Relaxed structures: amorphous Si59B23Ti18 oxide

A learned potential made each cell by melting and quenching, and DFT then relaxed it at 0 K.

A cell of the glass, with its volume free (B8O64Si20Ti6), relaxed in r2SCAN+rVV10:
98
Lattice="11.2697 0 0 0 11.2697 0 0 0 11.2697" pbc="T T T"
O 11.181 10.797 0.101
B 6.337 8.016 0.272
O 2.677 7.222 0.441
Si 3.709 8.464 0.485
B 1.405 7.352 0.933
O 5.207 0.912 0.995
O 9.73 2.732 1.037
Si 3.901 1.91 1.118
O 6.909 2.605 1.05
O 4.479 3.446 1.085
Si 6.004 3.984 1.089
O 0.854 8.581 1.097
B 6.501 1.26 1.196
O 0.757 6.209 1.318
Si 0.402 10.073 1.465
O 7.53 0.514 1.638
O 6.519 8.006 1.631
O 4.082 8.936 1.985
O 1.652 10.923 2.072
Ti 8.624 1.944 2.308
O 6.257 4.792 2.447
B 1.873 0.917 2.542
O 3.125 1.501 2.482
O 10.46 9.929 2.514
Si 1.057 5.764 2.844
Si 5.398 8.368 2.759
O 1.456 4.198 3.001
O 0.846 1.617 3.095
O 9.575 0.746 3.228
B 9.513 10.648 3.18
O 2.243 6.746 3.331
O 7.678 2.887 3.568
O 4.9 7.085 3.598
Si 7.159 4.415 3.737
O 11.016 6.05 3.746
O 8.472 5.355 3.76
O 5.941 9.463 3.773
O 8.513 9.987 3.811
Si 0.705 3.032 3.852
O 10.404 3.503 3.94
Si 3.502 6.748 4.346
Si 9.929 5.025 4.353
Si 7.136 10.097 4.636
O 3.65 5.201 4.809
O 6.585 0.327 4.984
O 6.285 4.654 5.063
O 1.288 2.874 5.347
O 4.571 2.728 5.446
O 3.195 7.92 5.447
Si 4.781 4.337 5.589
Ti 5.131 1.007 5.822
O 3.847 10.957 5.848
O 9.941 5.144 5.959
O 7.374 9.197 5.972
O 9.416 7.425 6.216
Ti 2.83 9.499 6.315
O 1.093 10.032 6.498
O 9.725 10.05 6.553
B 9.983 6.279 6.73
O 11.211 1.093 6.794
Si 8.725 8.784 6.772
Si 0.967 2.374 6.854
O 4.653 4.991 7.058
Si 11.048 10.776 7.127
O 5.794 1.191 7.495
O 2.351 2.005 7.615
O 0.32 3.611 7.692
O 10.592 6.218 7.944
O 3.169 9.238 8.06
O 8.318 8.451 8.31
Si 5.363 5.454 8.414
O 6.154 6.892 8.461
B 5.049 1.358 8.606
O 6.519 4.333 8.659
O 10.817 10.616 8.743
Ti 0.351 5.001 8.847
O 1.843 6.139 9.035
O 4.627 2.549 9.126
O 4.464 0.255 9.213
Si 7.544 7.359 9.207
Ti 2.841 2.281 9.413
B 2.828 5.284 9.406
Ti 3.063 10.442 9.387
O 1.665 0.413 9.489
O 4.157 5.536 9.497
O 8.352 5.965 9.514
O 2.311 3.996 9.635
Si 7.573 4.578 9.851
Si 0.085 0.263 9.96
O 10.688 1.725 10.033
O 8.539 3.309 10.02
O 10.876 4.337 10.383
Si 9.985 3.027 10.732
O 7.375 8.024 10.677
O 5.07 8.046 10.999
O 3.038 9.709 10.982
O 2.858 1.743 11.196
O 6.61 4.861 11.157

A cell of the glass, with its volume free (B8O64Si20Ti6), relaxed in r2SCAN+rVV10:
98
Lattice="11.5342 0 0 0 11.5342 0 0 0 11.5342" pbc="T T T"
Si 9.059 1.381 0.006
O 2.789 9.978 0.017
Ti 2.307 3.1 0.093
O 5.024 8.514 0.124
Si 1.195 10.274 0.137
O 3.117 1.464 0.222
Si 4.477 6.987 0.261
O 2.853 7.082 0.27
O 7.573 1.861 0.42
O 0.498 3.304 0.353
Si 4.359 9.961 0.44
O 0.516 8.835 0.464
O 3.47 4.364 0.574
O 5.991 3.786 1.035
O 10.021 4.785 1.023
O 9.936 0.953 1.273
O 0.814 11.317 1.296
Ti 1.565 7.674 1.38
Si 4.708 4.59 1.591
O 4.967 6.203 1.615
O 0.565 6.269 1.88
O 4.44 10.25 2.017
Si 11.173 0.45 2.164
Si 10.842 5.34 2.318
O 2.061 3.169 2.479
O 2.404 8.65 2.682
B 0.696 2.98 2.812
O 0.251 1.712 2.959
O 4.232 4.021 3.038
O 11.443 4.044 3.099
Si 3.482 9.755 3.218
O 9.897 6.231 3.281
O 10.661 10.906 3.256
B 3.034 3.493 3.423
O 2.785 11.099 3.824
O 8.659 0.321 4.157
O 4.46 9.108 4.314
B 9.878 11.251 4.32
O 2.767 3.305 4.734
Si 9.586 6.299 4.872
B 8.32 1.368 4.994
O 9.059 2.503 4.971
O 7.988 6.493 5.049
B 2.339 11.224 5.11
O 10.139 4.914 5.463
O 5.781 7.204 5.527
O 10.429 7.462 5.646
O 10.381 11.043 5.582
O 2.412 0.888 5.749
Si 4.724 8.427 5.736
O 1.869 10.101 5.738
O 0.427 2.623 5.829
Si 2.041 2.451 5.905
B 7.119 7.148 5.865
O 7.346 1.199 5.97
Ti 10.291 3.282 6.141
O 3.284 7.952 6.336
B 11.099 7.366 6.844
Si 2.063 8.909 6.82
O 5.425 9.513 6.759
O 7.565 7.792 7.006
O 0.703 8.096 7.01
Ti 10.538 0.072 7.271
O 2.636 3.032 7.286
O 9.491 1.598 7.364
Si 7.822 1.659 7.455
O 0.691 0.424 7.794
O 7.365 3.144 7.841
O 10.334 3.92 7.863
O 10.652 6.568 7.874
Ti 6.417 8.722 8.053
O 1.183 5.059 8.176
O 2.427 9.625 8.234
O 9.546 10.554 8.327
Si 2.496 4.159 8.439
O 3.755 5.172 8.448
O 6.352 5.152 8.439
Si 11.134 5.153 8.514
O 5.198 7.487 8.525
O 7.378 0.584 8.564
B 6.986 4.012 8.83
Ti 1.927 11.228 8.884
Si 5.054 5.948 8.992
O 3.441 0.627 9.296
Si 8.271 10.945 9.283
O 7.305 9.66 9.377
O 2.351 3.375 9.846
O 10.893 5.02 10.117
O 7.223 3.791 10.159
O 0.785 10.92 10.256
O 5.319 2.158 10.523
O 8.904 0.055 10.619
O 5.036 6.053 10.602
Si 4.235 0.969 10.668
O 9.768 2.664 10.82
O 5.047 11.171 11.159
Si 6.521 2.907 11.321
Si 10.655 3.944 11.304

A cell of the glass, with its volume free (B8O66Si21Ti6), relaxed in r2SCAN+rVV10:
101
Lattice="11.5635 0 0 0 11.5635 0 0 0 11.5635" pbc="T T T"
O 1.638 5.273 0.156
Si 8.212 2.018 0.297
O 0.105 10.162 0.311
B 1.878 6.596 0.368
O 0.87 7.535 0.366
Si 3.774 8.495 0.356
O 0.595 2.92 0.546
O 7.983 3.617 0.549
O 3.183 6.989 0.568
O 8.91 8.375 0.707
Si 6.841 4.705 0.862
O 5.547 3.909 1.446
O 11.287 0.997 1.598
B 11.47 2.352 1.596
O 8.021 1.221 1.704
O 4.349 9.127 1.726
O 7.357 5.769 1.943
O 4.775 1.874 2.317
Si 9.027 8.849 2.263
B 5.511 2.982 2.416
O 7.951 10.083 2.46
O 11.038 3.128 2.647
O 10.476 9.459 2.655
Si 8.095 0.094 2.834
B 3.755 9.755 2.784
O 9.668 5.048 2.958
O 4.029 11.058 3.027
Si 8.379 5.98 3.169
O 8.7 7.563 3.222
Si 3.944 1.033 3.431
O 2.479 1.686 3.402
B 10.694 4.235 3.36
O 6.266 3.188 3.617
O 2.904 9.062 3.606
O 9.438 0.333 3.706
O 6.842 0.431 3.827
Ti 10.893 10.861 3.759
O 0.905 0.131 4.171
B 1.432 1.377 4.239
O 4.871 5.379 4.413
O 11.343 4.557 4.524
O 7.543 5.43 4.49
Si 6.221 4.522 4.619
O 2.385 4.635 4.85
O 4.568 1.288 4.931
Ti 6.391 1.5 5.13
O 0.996 2.318 5.121
Si 2.879 8.739 5.189
O 3.128 7.156 5.338
O 10.635 10.027 5.334
Si 1.016 3.915 5.357
Si 3.549 5.624 5.354
O 1.482 9.088 5.878
O 4.092 9.569 5.901
O 8.04 1.929 5.994
O 6.07 3.64 6
Si 0.115 9.67 6.51
O 6.428 0.079 6.6
O 0.888 4.219 6.943
O 3.986 5.237 6.883
Ti 4.929 10.587 7.121
Ti 7.992 0.917 7.419
O 10.959 8.557 7.429
O 0.463 10.981 7.388
Ti 5.068 3.983 7.537
O 0.063 1.958 7.828
O 3.798 0.206 7.854
O 9.586 0.259 7.95
O 4.115 2.541 8.037
Si 0.202 3.5 8.227
Si 11.188 0.478 8.273
O 5.541 9.569 8.448
B 4.29 1.284 8.548
O 10.278 4.117 8.475
O 7.084 1.805 8.701
O 6.187 4.671 8.725
Si 10.937 8.173 8.99
O 10.879 6.571 9.082
O 6.506 7.245 9.114
O 1.045 3.752 9.607
Si 10.037 5.289 9.574
O 5.046 1.088 9.673
O 8.48 5.615 9.665
Si 6.892 5.785 9.663
Si 6.045 8.677 9.713
O 0.71 8.77 9.669
O 9.637 8.775 9.733
O 11.518 0.314 9.832
B 6.348 1.487 9.834
O 7.255 9.442 10.427
O 4.904 8.427 10.796
O 10.657 4.823 10.999
Si 8.776 9.355 10.967
O 6.881 1.53 11.054
Si 0.593 4.193 11.128
O 9.636 1.792 11.197
O 6.338 5.545 11.154
Si 1.024 9.034 11.249
O 2.586 9.453 11.387
O 9.171 10.845 11.4
Ti 10.758 0.211 11.481

A cell of the glass, with its volume free (B8O66Si20Ti7), relaxed in r2SCAN+rVV10:
101
Lattice="11.2958 0 0 0 11.2958 0 0 0 11.2958" pbc="T T T"
O 9.876 4.607 0.074
O 0.744 0.574 0.207
Si 9.316 8.48 0.416
O 2.859 10.225 0.393
O 9.584 6.896 0.536
O 5.258 9.07 0.497
Si 2.286 0.431 0.626
O 7.327 3.336 0.569
Si 6.555 8.112 0.576
O 4.732 2.878 0.771
B 9.5 5.606 0.944
O 3.366 5.581 1.01
Si 3.904 9.405 1.32
Si 6.122 2.917 1.571
O 3.176 8.046 1.787
O 9.366 9.199 1.878
O 6.524 1.437 2.087
O 7.098 7.98 2.1
O 2.42 0.808 2.202
O 9.071 5.28 2.19
Si 3.556 6.562 2.267
O 4.228 10.284 2.646
O 5.127 6.448 2.654
O 5.941 3.914 2.839
Si 8.062 9.049 2.849
O 7.211 10.402 2.989
Si 7.293 0.68 3.288
Si 3.316 0.124 3.37
O 8.867 1.069 3.408
Si 5.822 5.342 3.611
O 2.678 6.162 3.572
Si 8.789 5.215 3.765
O 4.243 1.249 4.034
O 7.299 5.759 4.095
O 8.932 3.718 4.333
O 8.471 8.437 4.283
O 2.373 10.731 4.498
O 9.895 6.101 4.568
O 6.533 1.144 4.659
Ti 9.642 2.104 4.681
B 5.273 1.681 4.817
O 0.137 2.096 4.782
O 2.621 3.817 4.776
Si 3.16 5.334 4.893
O 4.801 5.299 4.878
B 8.489 8.964 5.534
B 10.741 5.79 5.564
O 5.043 2.651 5.728
O 0.226 4.712 5.735
O 8.31 10.31 5.657
Ti 1.501 2.827 5.777
Si 2.167 11.051 6.079
O 2.431 1.34 6.266
O 9.076 1.479 6.282
O 2.613 6.065 6.261
O 8.653 8.169 6.632
O 0.636 10.787 6.577
O 10.839 6.668 6.694
Si 8.497 0.091 6.859
O 3.151 10.089 6.914
Si 5.322 3.335 7.156
O 6.866 3.84 7.168
O 1.539 3.554 7.493
O 4.462 4.668 7.502
Si 9.446 7.083 7.505
O 7.076 0.308 7.576
Ti 0.948 5.204 7.554
O 8.589 5.733 7.652
O 4.231 8.131 7.7
Ti 3.77 6.346 7.83
B 4.066 9.509 7.76
O 9.577 10.756 7.884
Si 11.193 10.755 8.013
O 5.049 2.151 8.255
Si 7.654 4.613 8.344
O 4.789 10.314 8.61
O 0.268 9.321 8.681
Ti 5.782 0.576 8.763
O 2.22 6.057 8.764
O 0.271 0.722 8.944
O 10.993 4.997 8.865
O 9.85 7.682 8.943
O 8.394 3.441 9.19
O 6.641 5.403 9.321
B 10.632 8.686 9.454
O 4.466 6.234 9.762
B 5.792 6.09 10.119
O 6.749 1.095 10.22
O 3.311 3.658 10.345
Si 11.183 1.374 10.387
O 0.318 2.924 10.365
Si 11.178 4.475 10.398
Ti 8.07 2.292 10.559
Ti 2.846 5.351 10.61
O 10.453 9.095 10.741
O 9.601 1.315 10.752
O 3.206 1.407 11.009
O 1.073 5.349 11.043
B 3.764 2.644 11.149
O 7.83 8.738 11.062
O 6.247 6.647 11.276

A cell of the glass, with its volume free (B8O66Si21Ti6), relaxed in r2SCAN+rVV10:
101
Lattice="11.0822 0 0 0 11.0822 0 0 0 11.0822" pbc="T T T"
Si 0.056 1.635 0.024
O 5.353 3.766 0.086
O 1.634 8.146 0.139
O 3.815 6.888 0.217
O 3.004 4.204 0.323
O 8.458 5.778 0.432
Si 1.372 4.416 0.509
Ti 6.904 4.893 0.565
O 8.844 8.617 0.552
Si 6.65 0.711 0.677
O 3.308 10.203 0.684
O 3.527 1.744 0.766
Si 4.157 3.18 1.025
O 7.239 10.397 1.119
O 10.765 6.841 1.307
Ti 3.062 8.527 1.29
Si 6.053 7.738 1.463
O 10.691 1.429 1.566
O 6.087 6.07 1.63
B 8.137 9.46 1.64
Ti 9.05 6.934 1.734
O 6.131 1.734 1.876
O 1.109 4.692 2.071
O 4.778 8.41 2.086
O 7.444 8.215 2.236
O 7.404 3.758 2.388
O 4.402 3.712 2.531
O 9.036 10.058 2.541
B 7.006 2.399 2.677
O 2.061 8.554 2.79
O 3.361 5.833 2.897
Si 0.07 1.227 3.102
O 8.6 5.761 3.068
B 4.37 4.939 3.191
B 10.184 9.757 3.17
O 1.581 1.738 3.423
B 8.14 4.555 3.388
Si 1.875 5.335 3.366
O 10.541 8.46 3.461
O 11.052 10.758 3.526
O 7.559 1.751 3.714
O 10.155 2.136 3.997
Si 1.026 8.146 3.971
O 1.045 6.503 4.067
O 5.266 5.173 4.188
O 2.203 4.135 4.375
O 8.417 3.99 4.589
Si 8.731 2.393 4.659
Si 2.186 2.55 4.697
O 3.723 2.098 5.021
O 1.369 8.857 5.35
Si 5.16 5.322 5.809
O 1.127 2.478 5.929
O 8.601 1.828 6.136
O 3.765 6.047 6.203
Si 4.738 2.278 6.301
O 6.428 6.173 6.328
O 6.031 1.28 6.354
O 5.282 3.806 6.381
O 7.912 10.455 6.741
O 8.432 7.883 6.772
Si 7.508 0.919 6.934
O 10.478 9.576 6.985
O 2.234 10.974 7.029
Ti 1.261 9.351 7.166
O 1.626 4.947 7.347
Si 8.937 9.328 7.337
Ti 0.738 3.387 7.448
Si 2.694 6.19 7.441
Si 7.492 6.734 7.399
O 3.827 2.018 7.582
O 2.032 7.639 7.594
O 10.069 3.818 7.864
O 8.391 5.525 7.972
Si 2.65 1.024 8.114
B 8.951 4.371 8.412
O 7.713 1.32 8.487
O 1.464 2.112 8.507
O 6.705 7.508 8.618
O 3.598 5.771 8.755
O 8.727 9.357 8.973
O 1.121 9.829 9.029
O 3.341 0.395 9.42
O 8.32 3.696 9.476
Si 8.455 2.071 9.697
B 6.396 7.184 9.882
O 10.454 7.572 9.89
O 9.97 1.62 9.98
O 6.124 5.815 10.115
B 0.67 10.467 10.097
Si 9.623 8.932 10.226
Ti 4.186 5.508 10.393
O 1.046 5.62 10.578
O 1.174 0.551 10.683
O 10.576 10.116 10.735
O 5.428 0.409 10.79
Si 3.813 0.391 10.938
O 6.293 8.034 10.93
Si 0.486 7.093 10.974
O 7.69 1.745 11.071
O 0.64 3.132 11.056

A cell of the glass, with its volume free (B8O64Si20Ti6), relaxed in r2SCAN+rVV10:
98
Lattice="11.286 0 0 0 11.286 0 0 0 11.286" pbc="T T T"
O 7.128 7.236 0.077
O 5.282 0.367 0.171
Si 8.429 1.863 0.324
O 3.672 9.549 0.258
O 2.433 2.106 0.54
O 0.526 3.892 0.571
O 0.807 8.259 0.62
O 9.192 0.585 0.954
Si 4.811 10.398 1.074
Si 1.808 3.328 1.416
O 7.512 2.497 1.498
O 2.984 4.436 1.514
O 5.993 9.365 1.452
Ti 6.338 7.591 1.619
O 4.96 6.409 1.75
O 7.781 5.074 1.872
Si 0.41 8.719 2.096
O 10.24 9.443 2.122
Si 4.292 5.021 2.288
Si 7.068 3.732 2.43
O 5.456 3.894 2.396
B 8.419 6.108 2.512
O 4.148 10.892 2.463
Ti 9.568 11.066 2.517
O 1.456 9.824 2.651
O 9.738 5.987 2.832
O 7.712 7.25 2.791
O 1.285 2.822 2.861
O 0.335 7.417 3.06
O 10.823 0.825 3.295
Ti 3.027 9.924 3.503
B 10.489 6.864 3.586
O 8.13 10.871 3.597
O 3.695 5.406 3.735
O 3.469 8.179 3.678
Si 0.319 2.096 3.948
O 7.611 3.51 3.947
O 10.458 3.108 4.513
Si 3.777 6.812 4.503
O 6.535 9.373 4.556
B 7.35 10.484 4.651
O 10.134 7.18 4.853
O 5.324 6.991 4.961
O 2.904 10.839 5.038
O 1.224 1.598 5.186
Ti 8.85 3.463 5.257
Si 6.269 8.141 5.587
O 2.681 6.608 5.656
O 7.393 11.162 5.834
O 7.664 7.427 5.936
Si 2.358 0.757 5.972
O 8.956 5.117 6.047
Si 9.125 6.732 6.032
O 8.341 2.051 6.276
O 3.577 1.741 6.406
B 8.16 0.729 6.589
O 1.336 8.527 6.828
O 5.478 8.713 6.88
Si 2.122 7.122 7.058
O 1.73 0.064 7.307
O 9.766 7.45 7.344
O 8.767 0.229 7.703
O 1.086 6.025 7.667
Ti 4.186 2.292 8.029
O 3.432 7.339 8.012
Ti 0.999 9.845 8.001
B 9.224 10.296 8.107
Si 4.747 8.276 8.249
O 4.949 3.931 8.291
B 8.884 7.891 8.302
O 10.566 10.159 8.307
O 8.439 9.199 8.354
O 5.309 1.121 8.864
O 4.269 9.631 9.005
O 2.789 2.419 9.123
O 8.386 6.945 9.122
O 5.781 7.429 9.129
Si 0.783 5.524 9.176
O 10.996 4.325 9.348
O 1.775 9.146 9.512
O 2.209 4.97 9.734
Si 5.34 4.321 9.829
O 6.773 5.07 9.849
Si 6.995 6.673 9.868
O 0.371 6.774 10.135
Si 3.087 9.909 10.088
O 2.545 0.13 10.159
O 0.447 1.881 10.154
Si 2.047 1.63 10.324
Si 5.855 1.416 10.371
O 7.469 1.363 10.41
O 4.352 5.387 10.55
B 3.043 5.745 10.482
Si 10.978 3.265 10.591
O 5.387 2.95 10.711
O 9.47 2.947 11.028
B 1.253 7.317 11.041
O 2.566 6.865 11.129
